Relaxed structures from a DFT study of dmap adsorbed on Ni/Si-terminated NiSi(010) (axes b < a < c)

They can include metastable forms and reference structures, such as a clean host or a free molecule. Learned potentials proposed many of the starting structures, and made any amorphous part.

A slab (C5H12NNi40OSi40), relaxed in rev-vdW-DF2 with the first 32 atoms held:
99
Lattice="11.2008 0 0 -5.6004 10.3126 0 0 0 25" pbc="T T F"
Ni 1.742 0.04 6
Ni 7.342 0.04 6
Si -0.473 0.931 6
Si 5.128 0.931 6
Ni 1.058 2.618 6
Ni 6.659 2.618 6
Si 3.273 3.509 6
Si 8.873 3.509 6
Ni 1.742 5.196 6
Ni 7.343 5.196 6
Si -0.473 6.087 6
Si 5.128 6.087 6
Ni 1.058 7.774 6
Ni 6.659 7.774 6
Si -2.328 8.666 6
Si 3.273 8.666 6
Si 2.328 1.647 7.682
Si 7.928 1.647 7.682
Ni -1.058 2.538 7.682
Ni 4.542 2.538 7.682
Si 0.473 4.225 7.682
Si 6.073 4.225 7.682
Ni -1.742 5.117 7.682
Ni 3.858 5.117 7.682
Si -3.273 6.803 7.682
Si 2.328 6.803 7.682
Ni -1.058 7.695 7.682
Ni 4.542 7.695 7.682
Si 0.473 9.382 7.682
Si 6.073 9.382 7.682
Ni -1.742 10.273 7.682
Ni 3.858 10.273 7.682
Ni 1.726 0.056 9.346
Si 5.146 0.951 9.327
Ni 1.045 2.622 9.343
Ni 6.659 2.635 9.348
Si 3.264 3.517 9.347
Si 8.858 3.506 9.342
Si -0.43 6.088 9.325
Si -2.359 8.685 9.317
Ni 7.37 0.044 9.363
Si -0.492 0.922 9.372
Ni 1.762 5.204 9.358
Ni 7.331 5.203 9.381
Si 5.114 6.11 9.373
Ni 1.091 7.788 9.385
Ni 6.636 7.789 9.374
Si 3.314 8.671 9.401
Ni -1.059 7.704 10.932
Si 7.944 1.644 11.032
Si 2.319 1.652 11.025
Ni -1.074 2.53 11.024
Ni 4.515 2.54 11.007
Si 0.45 4.211 11.016
Ni -1.712 5.105 10.969
Si -3.196 6.821 10.983
Si 0.409 9.429 10.977
Si 6.073 9.381 11.05
Ni -1.744 10.296 10.964
Si 6.048 4.206 11.053
Ni 3.893 5.122 11.068
Si 2.36 6.782 11.06
Ni 3.885 10.27 11.138
Ni 4.517 7.705 11.184
Ni 7.258 0.085 12.531
Ni 7.399 5.247 12.476
Ni 0.987 7.835 12.467
Ni 6.769 7.818 12.521
Ni 1.8 0.055 12.567
Ni 6.655 2.629 12.565
Ni 1.064 2.671 12.587
Si 3.169 3.491 12.63
Ni 1.692 5.224 12.556
Si -0.44 6.078 12.631
Si -0.318 0.935 12.655
Si 5.127 0.917 12.689
Si 8.793 3.485 12.668
Si 5.269 6.096 12.7
Si -2.293 8.646 12.673
Si 3.106 8.666 12.749
O 4.529 5.91 14.207
H 5.568 8.478 14.614
H 8.007 0.102 14.91
N 3.47 8.572 14.858
H 9.786 0.259 15.017
H 7.108 6.567 15.149
H 2.367 6.757 15.053
H 1.406 8.255 15.172
C 4.81 8.069 15.312
C 3.322 9.975 15.34
C 4.942 6.551 15.414
C 2.356 7.779 15.45
C 6.354 6.168 15.847
H 6.449 5.074 15.864
H 4.24 6.182 16.183
H 5.012 8.497 16.311
H 3.254 9.976 16.441
H 2.458 7.77 16.549
H 6.567 6.556 16.855

A slab (C5H12NNi40OSi40), relaxed in rev-vdW-DF2 with the first 32 atoms held:
99
Lattice="11.2008 0 0 -5.6004 10.3126 0 0 0 25" pbc="T T F"
Ni 1.742 0.04 6
Ni 7.342 0.04 6
Si -0.473 0.931 6
Si 5.128 0.931 6
Ni 1.058 2.618 6
Ni 6.659 2.618 6
Si 3.273 3.509 6
Si 8.873 3.509 6
Ni 1.742 5.196 6
Ni 7.343 5.196 6
Si -0.473 6.087 6
Si 5.128 6.087 6
Ni 1.058 7.774 6
Ni 6.659 7.774 6
Si -2.328 8.666 6
Si 3.273 8.666 6
Si 2.328 1.647 7.682
Si 7.928 1.647 7.682
Ni -1.058 2.538 7.682
Ni 4.542 2.538 7.682
Si 0.473 4.225 7.682
Si 6.073 4.225 7.682
Ni -1.742 5.117 7.682
Ni 3.858 5.117 7.682
Si -3.273 6.803 7.682
Si 2.328 6.803 7.682
Ni -1.058 7.695 7.682
Ni 4.542 7.695 7.682
Si 0.473 9.382 7.682
Si 6.073 9.382 7.682
Ni -1.742 10.273 7.682
Ni 3.858 10.273 7.682
Si 5.173 0.936 9.323
Si 3.234 3.525 9.31
Ni 1.722 5.211 9.342
Si 5.147 6.109 9.323
Ni 1.043 7.782 9.335
Ni 6.657 7.791 9.348
Si -2.345 8.661 9.338
Ni 1.725 0.044 9.384
Ni 7.366 0.056 9.376
Si -0.502 0.944 9.392
Ni 1.032 2.627 9.368
Ni 6.694 2.634 9.386
Si 8.912 3.513 9.389
Ni 7.369 5.197 9.361
Si -0.489 6.072 9.371
Si 3.269 8.691 9.354
Ni 4.538 2.553 10.924
Ni 3.848 5.145 10.945
Si 2.407 1.673 10.975
Si 6.006 4.276 10.982
Si -3.244 6.79 11.022
Si 2.301 6.802 11.014
Ni -1.071 7.676 11.008
Ni 4.503 7.701 11.007
Si 0.441 9.362 11.011
Si 6.046 9.358 11.049
Ni -1.717 10.261 10.954
Si 7.954 1.649 11.083
Ni -1.083 2.543 11.148
Si 0.469 4.224 11.053
Ni -1.717 5.096 11.144
Ni 3.898 10.298 11.159
Ni 1.821 0.077 12.463
Ni 1.198 2.676 12.521
Ni 6.569 2.687 12.48
Ni 7.234 5.265 12.534
Ni 6.659 7.775 12.54
Ni 7.276 0.071 12.557
Si 5.144 0.921 12.621
Ni 1.788 5.222 12.57
Ni 1.026 7.809 12.582
Si 3.118 8.625 12.602
Si -0.267 0.964 12.72
Si 3.33 3.521 12.673
Si 8.696 3.547 12.745
Si -0.361 6.071 12.698
Si 5.098 6.078 12.689
Si -2.394 8.62 12.66
O -1.807 3.424 14.269
H 8.458 0.802 14.529
N 10.552 0.813 14.807
H 4.347 9.085 14.844
H 6.118 9.351 14.807
H 6.813 2.607 15.05
H 0.36 2.672 15.086
H 1.389 1.215 15.192
C 5.167 9.712 15.224
C 9.179 1.218 15.261
C 8.96 2.718 15.425
C 0.411 1.639 15.454
C 7.51 3.001 15.808
H 7.352 4.086 15.889
H 8.986 0.731 16.233
H -1.595 3.089 16.241
H 5.189 9.658 16.325
H 0.277 1.613 16.549
H 7.271 2.535 16.776

A slab (C5H12NNi40OSi40), relaxed in rev-vdW-DF2 with the first 32 atoms held:
99
Lattice="11.2008 0 0 -5.6004 10.3126 0 0 0 25" pbc="T T F"
Ni 1.742 0.04 6
Ni 7.342 0.04 6
Si -0.473 0.931 6
Si 5.128 0.931 6
Ni 1.058 2.618 6
Ni 6.659 2.618 6
Si 3.273 3.509 6
Si 8.873 3.509 6
Ni 1.742 5.196 6
Ni 7.343 5.196 6
Si -0.473 6.087 6
Si 5.128 6.087 6
Ni 1.058 7.774 6
Ni 6.659 7.774 6
Si -2.328 8.666 6
Si 3.273 8.666 6
Si 2.328 1.647 7.682
Si 7.928 1.647 7.682
Ni -1.058 2.538 7.682
Ni 4.542 2.538 7.682
Si 0.473 4.225 7.682
Si 6.073 4.225 7.682
Ni -1.742 5.117 7.682
Ni 3.858 5.117 7.682
Si -3.273 6.803 7.682
Si 2.328 6.803 7.682
Ni -1.058 7.695 7.682
Ni 4.542 7.695 7.682
Si 0.473 9.382 7.682
Si 6.073 9.382 7.682
Ni -1.742 10.273 7.682
Ni 3.858 10.273 7.682
Ni 7.372 0.041 9.342
Si 5.164 0.954 9.32
Ni 1.05 2.624 9.344
Si 8.846 3.518 9.339
Si -0.431 6.085 9.312
Ni 1.081 7.788 9.346
Si -2.371 8.676 9.313
Ni 1.723 0.041 9.386
Si -0.462 0.908 9.352
Ni 6.659 2.642 9.365
Si 3.27 3.525 9.352
Ni 1.757 5.207 9.358
Ni 7.321 5.225 9.405
Si 5.114 6.109 9.364
Ni 6.635 7.788 9.354
Si 3.298 8.65 9.381
Ni -1.055 7.711 10.897
Ni -1.716 10.309 10.94
Si 7.952 1.612 11.034
Si 2.328 1.656 11.018
Ni -1.067 2.519 10.982
Ni 4.518 2.554 11.028
Si 0.425 4.229 11.012
Ni -1.73 5.145 10.951
Si 0.46 9.403 10.997
Si 6.046 4.22 11.067
Ni 3.882 5.144 11.059
Si 2.292 6.786 11.074
Si -3.26 6.886 11.069
Si 6.119 9.25 11.143
Ni 3.889 10.246 11.052
Ni 4.505 7.668 11.156
Ni 1.824 0.064 12.548
Ni 7.427 5.23 12.481
Ni 7.279 0.086 12.588
Si -0.335 0.893 12.61
Ni 6.676 2.632 12.557
Ni 1.026 2.657 12.559
Si 3.122 3.505 12.605
Si 8.821 3.473 12.621
Ni 1.651 5.224 12.573
Ni 0.942 7.825 12.57
Si -2.204 8.697 12.615
Si 3.075 8.66 12.65
Si 5.152 0.918 12.668
Si -0.487 6.062 12.656
Si 5.312 6.102 12.713
Ni 6.86 7.817 12.877
O 4.549 5.847 14.18
H 4.446 8.225 15.019
H 7.28 5.885 15.138
N 6.538 7.849 15.07
H 5.485 9.67 15.135
H 5.99 3.773 15.193
H -3.361 9.51 15.278
H -2.569 7.916 15.425
C 5.135 5.745 15.481
C 5.356 8.634 15.478
C 6.476 6.466 15.622
C -3.471 8.492 15.674
H 4.312 3.774 15.802
C 5.285 4.28 15.872
H 4.404 6.222 16.159
H 5.244 8.63 16.58
H 6.692 6.505 16.709
H -3.584 8.535 16.775
H 5.657 4.184 16.903

A slab (C5H12NNi40OSi40), relaxed in rev-vdW-DF2 with the first 32 atoms held:
99
Lattice="11.2008 0 0 -5.6004 10.3126 0 0 0 25" pbc="T T F"
Ni 1.742 0.04 6
Ni 7.342 0.04 6
Si -0.473 0.931 6
Si 5.128 0.931 6
Ni 1.058 2.618 6
Ni 6.659 2.618 6
Si 3.273 3.509 6
Si 8.873 3.509 6
Ni 1.742 5.196 6
Ni 7.343 5.196 6
Si -0.473 6.087 6
Si 5.128 6.087 6
Ni 1.058 7.774 6
Ni 6.659 7.774 6
Si -2.328 8.666 6
Si 3.273 8.666 6
Si 2.328 1.647 7.682
Si 7.928 1.647 7.682
Ni -1.058 2.538 7.682
Ni 4.542 2.538 7.682
Si 0.473 4.225 7.682
Si 6.073 4.225 7.682
Ni -1.742 5.117 7.682
Ni 3.858 5.117 7.682
Si -3.273 6.803 7.682
Si 2.328 6.803 7.682
Ni -1.058 7.695 7.682
Ni 4.542 7.695 7.682
Si 0.473 9.382 7.682
Si 6.073 9.382 7.682
Ni -1.742 10.273 7.682
Ni 3.858 10.273 7.682
Si -0.435 0.941 9.314
Ni 1.081 2.63 9.342
Si 8.842 3.512 9.312
Ni 1.764 5.2 9.333
Ni 7.343 5.207 9.343
Si -0.458 6.122 9.342
Si 5.153 6.092 9.334
Si 3.24 8.672 9.331
Ni 1.769 0.043 9.368
Ni 7.312 0.051 9.392
Si 5.086 0.932 9.4
Ni 6.63 2.618 9.361
Si 3.295 3.491 9.376
Ni 1.043 7.799 9.37
Ni 6.678 7.791 9.384
Si -2.293 8.684 9.393
Ni -1.059 2.553 10.94
Ni 3.865 10.29 10.946
Si 7.983 1.694 10.993
Si 0.473 4.225 10.985
Si 6.054 4.207 11.028
Ni -1.724 5.112 10.953
Ni 3.879 5.116 10.998
Si -3.246 6.784 11.039
Si 2.361 6.792 11.007
Ni 4.523 7.69 10.978
Si 6.007 9.41 10.994
Si 2.333 1.636 11.051
Ni 4.524 2.515 11.149
Ni -1.093 7.709 11.139
Si 0.447 9.38 11.084
Ni -1.706 10.279 11.179
Ni 1.635 0.082 12.548
Ni 7.411 0.111 12.495
Ni 1.008 2.662 12.542
Ni 7.359 5.2 12.54
Ni 1.101 7.78 12.539
Ni 6.613 7.818 12.484
Ni 6.768 2.687 12.558
Ni 1.734 5.236 12.552
Si -0.385 6.006 12.596
Si 5.211 6.056 12.649
Si 3.221 8.654 12.632
Si -0.5 0.941 12.666
Si 3.157 3.54 12.652
Si 8.915 3.506 12.691
Si -2.486 8.671 12.742
Si 5.286 0.976 12.795
H 2.721 0.983 14.076
O 4.76 0.792 14.386
H -0.237 7.342 14.842
N -2 8.525 14.819
H 0.058 9.112 14.767
C 3.445 0.784 14.911
H -2.366 6.433 14.881
H -3.82 7.452 15.084
C -0.569 8.326 15.197
C -2.758 7.351 15.342
H 3.473 2.865 15.484
H -3.625 9.673 15.533
C -2.526 9.742 15.525
C 3.28 1.886 15.944
H 2.253 1.894 16.343
H -0.487 8.355 16.296
H -2.633 7.299 16.437
H -2.168 9.679 16.569
H 3.989 1.738 16.773

A slab (C5H12NNi40OSi40), relaxed in rev-vdW-DF2 with the first 32 atoms held:
99
Lattice="11.2008 0 0 -5.6004 10.3126 0 0 0 25" pbc="T T F"
Ni 1.742 0.04 6
Ni 7.342 0.04 6
Si -0.473 0.931 6
Si 5.128 0.931 6
Ni 1.058 2.618 6
Ni 6.659 2.618 6
Si 3.273 3.509 6
Si 8.873 3.509 6
Ni 1.742 5.196 6
Ni 7.343 5.196 6
Si -0.473 6.087 6
Si 5.128 6.087 6
Ni 1.058 7.774 6
Ni 6.659 7.774 6
Si -2.328 8.666 6
Si 3.273 8.666 6
Si 2.328 1.647 7.682
Si 7.928 1.647 7.682
Ni -1.058 2.538 7.682
Ni 4.542 2.538 7.682
Si 0.473 4.225 7.682
Si 6.073 4.225 7.682
Ni -1.742 5.117 7.682
Ni 3.858 5.117 7.682
Si -3.273 6.803 7.682
Si 2.328 6.803 7.682
Ni -1.058 7.695 7.682
Ni 4.542 7.695 7.682
Si 0.473 9.382 7.682
Si 6.073 9.382 7.682
Ni -1.742 10.273 7.682
Ni 3.858 10.273 7.682
Ni 7.356 0.042 9.343
Si -0.445 0.946 9.342
Si 5.14 0.947 9.344
Si 8.844 3.512 9.326
Si -0.433 6.092 9.321
Ni 6.634 7.778 9.338
Si 3.264 8.646 9.35
Si -2.366 8.681 9.315
Ni 1.744 0.059 9.361
Ni 6.652 2.634 9.358
Ni 1.079 2.653 9.411
Si 3.282 3.531 9.357
Ni 1.762 5.207 9.355
Ni 7.327 5.206 9.35
Si 5.113 6.07 9.375
Ni 1.077 7.778 9.38
Ni -1.744 5.143 10.934
Ni -1.089 7.722 10.94
Si 7.973 1.647 11.015
Ni -1.069 2.568 10.976
Ni 4.524 2.557 11.032
Si -3.276 6.821 11.01
Ni 4.519 7.667 11.031
Si 6.056 9.343 11.031
Si 0.465 9.386 11.006
Ni -1.72 10.278 11.01
Ni 3.873 10.259 10.987
Si 2.362 1.634 11.062
Si 6.093 4.219 11.072
Si 0.462 4.314 11.084
Ni 3.892 5.096 11.138
Si 2.288 6.678 11.137
Ni 7.37 0.064 12.548
Ni 0.993 2.649 12.478
Ni 0.994 7.812 12.538
Ni 1.732 0.049 12.56
Si -0.406 0.898 12.613
Si 5.262 0.911 12.599
Ni 6.723 2.639 12.56
Si 8.842 3.491 12.648
Ni 7.414 5.251 12.582
Si -0.575 6.148 12.633
Ni 6.703 7.818 12.598
Si 3.165 8.625 12.618
Si 3.109 3.512 12.691
Si 5.269 6.095 12.685
Si -2.359 8.64 12.672
Ni 1.572 5.236 12.881
O 3.923 3.182 14.118
N 1.759 5.284 15.095
H 0.764 7.159 15.147
H 0.537 3.538 15.193
H 2.543 7.251 15.228
H -0.34 5.08 15.266
H 2.418 2.642 15.433
C 3.326 3.274 15.413
H 3.838 5.351 15.434
C 0.568 4.558 15.598
C 1.663 6.687 15.564
C 2.982 4.724 15.736
H 4.633 1.712 16.116
C 4.341 2.729 16.408
H 5.245 3.357 16.413
H 0.582 4.52 16.706
H 1.61 6.716 16.67
H 2.858 4.821 16.834
H 3.92 2.7 17.423
